Relaxed structures from a DFT study of interstitial C at the coincidence interface of C54 TiSi2(001) with Ru(0001)

They can include metastable forms and reference structures, such as a clean host or a free molecule. Learned potentials proposed many of the starting structures, and made any amorphous part.

A slab (CRu48Si56Ti28), relaxed in r2SCAN with the first 24 atoms held:
133
Lattice="9.5153 0 0 4.7153 8.2648 0 0 0 34.15" pbc="T T F"
Ru 4.803 2.753 12.722
Ru 9.56 2.753 12.722
Ru 7.16 6.886 12.722
Ru 11.917 6.886 12.722
Ru 0.071 0.02 12.765
Ru 4.828 0.02 12.765
Ru 2.451 1.391 12.802
Ru 7.209 1.391 12.802
Ru 2.429 4.152 12.765
Ru 7.186 4.152 12.765
Ru 4.808 5.523 12.802
Ru 9.566 5.523 12.802
Si 1.7 2.829 14.694
Si 6.458 2.829 14.694
Si 4.114 4.127 14.698
Si 8.872 4.127 14.698
Si 4.057 6.962 14.694
Si 8.815 6.962 14.694
Si 6.471 8.259 14.698
Si 11.229 8.259 14.698
Ti 4.128 1.396 14.869
Ti 8.885 1.396 14.869
Ti 6.485 5.529 14.869
Ti 11.243 5.529 14.869
C 4.816 2.766 5.545
Ru 3.979 1.294 6.443
Ru 6.511 2.765 6.439
Ru 3.965 4.236 6.438
Ru 8.787 1.395 6.502
Ru 11.085 2.765 6.508
Ru 8.781 4.131 6.497
Ru 11.155 5.523 6.5
Ru 6.427 5.585 6.508
Ru 3.999 6.894 6.498
Ru 8.756 6.904 6.498
Ru 11.176 8.2 6.508
Ru 6.385 8.263 6.497
Ru 0.073 0.012 8.533
Ru 4.836 0.007 8.518
Ru 2.438 1.388 8.517
Ru 7.204 1.38 8.518
Ru 4.816 2.762 8.543
Ru 9.566 2.763 8.532
Ru 2.423 4.143 8.518
Ru 7.191 4.15 8.516
Ru 4.807 5.526 8.517
Ru 9.561 5.521 8.532
Ru 7.177 6.903 8.531
Ru 11.936 6.887 8.534
Ru 1.666 0.009 10.621
Ru 6.419 0.009 10.633
Ru 4.023 1.383 10.633
Ru 8.777 1.385 10.641
Ru 1.642 2.765 10.634
Ru 6.402 2.767 10.61
Ru 4.018 4.144 10.61
Ru 8.773 4.138 10.621
Ru 11.144 5.512 10.641
Ru 4 6.893 10.622
Ru 8.756 6.902 10.621
Ru 6.382 5.514 10.653
Si 0.665 0.796 16.949
Si 5.421 0.795 16.947
Ti 5.357 3.547 16.913
Ti 10.115 3.549 16.919
Si 3.022 4.928 16.947
Si 7.78 4.93 16.949
Ti 7.713 7.679 16.92
Ti 12.473 7.681 16.914
Si 2.934 2.16 16.959
Si 7.691 2.162 16.958
Si 5.29 6.294 16.958
Si 10.049 6.293 16.96
Si 3.043 0.807 19.085
Si 7.803 0.806 19.074
Si 10.09 2.15 19.079
Si 5.332 2.152 19.067
Ti 2.987 3.544 19.087
Ti 7.747 3.543 19.087
Si 5.403 4.938 19.074
Si 10.158 4.94 19.085
Si 7.69 6.281 19.079
Si 12.447 6.284 19.067
Ti 5.348 7.675 19.087
Ti 10.102 7.677 19.086
Si 4.163 0.085 21.217
Si 8.919 0.082 21.21
Ti 1.806 1.476 21.223
Ti 6.564 1.476 21.198
Si 4.212 2.87 21.209
Si 8.967 2.867 21.217
Si 6.518 4.214 21.21
Si 11.278 4.217 21.217
Ti 4.163 5.608 21.198
Ti 8.921 5.608 21.223
Si 6.567 7 21.217
Si 11.327 7.003 21.209
Si 6.524 0.081 23.322
Ti 4.187 1.489 23.34
Ti 8.944 1.464 23.341
Si 6.607 2.87 23.323
Si 4.124 4.213 23.322
Ti 6.544 5.596 23.341
Ti 11.303 5.622 23.341
Si 4.208 7.002 23.323
Si 1.803 0.063 23.354
Si 1.813 2.888 23.355
Si 8.918 4.195 23.355
Si 8.928 7.021 23.355
Ti 5.365 3.542 25.435
Ti 12.48 7.674 25.434
Si 0.655 0.764 25.471
Si 5.419 0.847 25.484
Si 7.712 2.104 25.484
Si 2.961 2.187 25.471
Si 7.77 4.896 25.471
Si 3.019 4.979 25.484
Si 5.312 6.236 25.484
Si 10.076 6.319 25.471
Ti 10.123 3.541 25.554
Ti 7.723 7.674 25.553
Si 3.011 1.018 27.614
Si 10.121 1.933 27.615
Ti 7.812 3.457 27.603
Ti 2.92 3.625 27.604
Si 10.126 5.15 27.614
Si 7.721 6.066 27.615
Ti 5.412 7.59 27.603
Ti 10.036 7.758 27.604
Si 7.829 0.664 27.659
Si 5.304 2.286 27.659
Si 5.429 4.797 27.659
Si 12.419 6.418 27.659

A slab (Ru48Si56Ti28), relaxed in r2SCAN with the first 24 atoms held:
132
Lattice="9.5153 0 0 4.7153 8.2648 0 0 0 34.15" pbc="T T F"
Ru 4.803 2.753 12.722
Ru 9.56 2.753 12.722
Ru 7.16 6.886 12.722
Ru 11.917 6.886 12.722
Ru 0.071 0.02 12.765
Ru 4.828 0.02 12.765
Ru 2.451 1.391 12.802
Ru 7.209 1.391 12.802
Ru 2.429 4.152 12.765
Ru 7.186 4.152 12.765
Ru 4.808 5.523 12.802
Ru 9.566 5.523 12.802
Si 1.7 2.829 14.694
Si 6.458 2.829 14.694
Si 4.114 4.127 14.698
Si 8.872 4.127 14.698
Si 4.057 6.962 14.694
Si 8.815 6.962 14.694
Si 6.471 8.259 14.698
Si 11.229 8.259 14.698
Ti 4.128 1.396 14.869
Ti 8.885 1.396 14.869
Ti 6.485 5.529 14.869
Ti 11.243 5.529 14.869
Ru 1.663 0.003 6.504
Ru 6.421 0.003 6.504
Ru 4.032 1.383 6.506
Ru 8.79 1.383 6.506
Ru 1.649 2.764 6.504
Ru 6.407 2.764 6.504
Ru 4.021 4.136 6.504
Ru 8.778 4.136 6.504
Ru 6.389 5.515 6.506
Ru 11.147 5.515 6.506
Ru 4.007 6.897 6.504
Ru 8.765 6.897 6.504
Ru 0.073 0.011 8.525
Ru 4.831 0.011 8.525
Ru 2.445 1.387 8.525
Ru 7.203 1.387 8.525
Ru 4.816 2.761 8.523
Ru 9.574 2.761 8.523
Ru 2.431 4.144 8.525
Ru 7.188 4.144 8.525
Ru 4.803 5.519 8.525
Ru 9.561 5.519 8.524
Ru 7.174 6.894 8.523
Ru 11.931 6.894 8.523
Ru 1.664 0.004 10.62
Ru 6.421 0.004 10.62
Ru 4.026 1.385 10.639
Ru 8.784 1.384 10.639
Ru 1.639 2.765 10.62
Ru 6.396 2.765 10.62
Ru 4.021 4.136 10.62
Ru 8.779 4.136 10.619
Ru 6.384 5.517 10.639
Ru 11.142 5.517 10.639
Ru 3.996 6.897 10.62
Ru 8.754 6.897 10.62
Si 0.665 0.796 16.948
Si 5.422 0.794 16.947
Ti 5.358 3.548 16.913
Ti 10.115 3.548 16.919
Si 3.022 4.927 16.947
Si 7.78 4.929 16.948
Ti 7.715 7.68 16.919
Ti 12.473 7.68 16.913
Si 2.934 2.16 16.96
Si 7.692 2.162 16.958
Si 5.292 6.294 16.958
Si 10.05 6.293 16.96
Si 3.044 0.807 19.085
Si 7.803 0.805 19.074
Si 10.091 2.148 19.079
Si 5.332 2.15 19.067
Ti 2.988 3.543 19.087
Ti 7.748 3.542 19.087
Si 5.403 4.937 19.074
Si 10.159 4.939 19.085
Si 7.691 6.28 19.079
Si 12.447 6.283 19.067
Ti 5.348 7.674 19.087
Ti 10.103 7.675 19.087
Si 4.161 0.08 21.217
Si 8.917 0.077 21.21
Ti 1.804 1.471 21.223
Ti 6.562 1.471 21.198
Si 4.21 2.866 21.21
Si 8.966 2.863 21.217
Si 6.517 4.209 21.21
Si 11.277 4.212 21.217
Ti 4.162 5.604 21.198
Ti 8.92 5.604 21.223
Si 6.566 6.995 21.217
Si 11.326 6.998 21.21
Si 6.521 0.075 23.322
Ti 4.185 1.484 23.341
Ti 8.942 1.458 23.341
Si 6.605 2.864 23.323
Si 4.121 4.208 23.322
Ti 6.541 5.59 23.341
Ti 11.3 5.616 23.341
Si 4.205 6.997 23.323
Si 1.8 0.058 23.354
Si 1.81 2.883 23.355
Si 8.915 4.19 23.354
Si 8.925 7.015 23.355
Ti 5.361 3.534 25.435
Ti 12.476 7.666 25.435
Si 0.651 0.756 25.471
Si 5.415 0.839 25.484
Si 7.708 2.096 25.484
Si 2.956 2.179 25.47
Si 7.766 4.889 25.471
Si 3.015 4.972 25.484
Si 5.308 6.229 25.484
Si 10.072 6.311 25.471
Ti 10.119 3.534 25.553
Ti 7.719 7.666 25.553
Si 3.006 1.01 27.614
Si 10.117 1.926 27.615
Ti 7.808 3.449 27.604
Ti 2.914 3.617 27.603
Si 10.122 5.142 27.614
Si 7.717 6.057 27.615
Ti 5.407 7.582 27.604
Ti 10.03 7.749 27.603
Si 7.824 0.657 27.659
Si 5.299 2.278 27.66
Si 5.424 4.789 27.66
Si 12.415 6.41 27.66
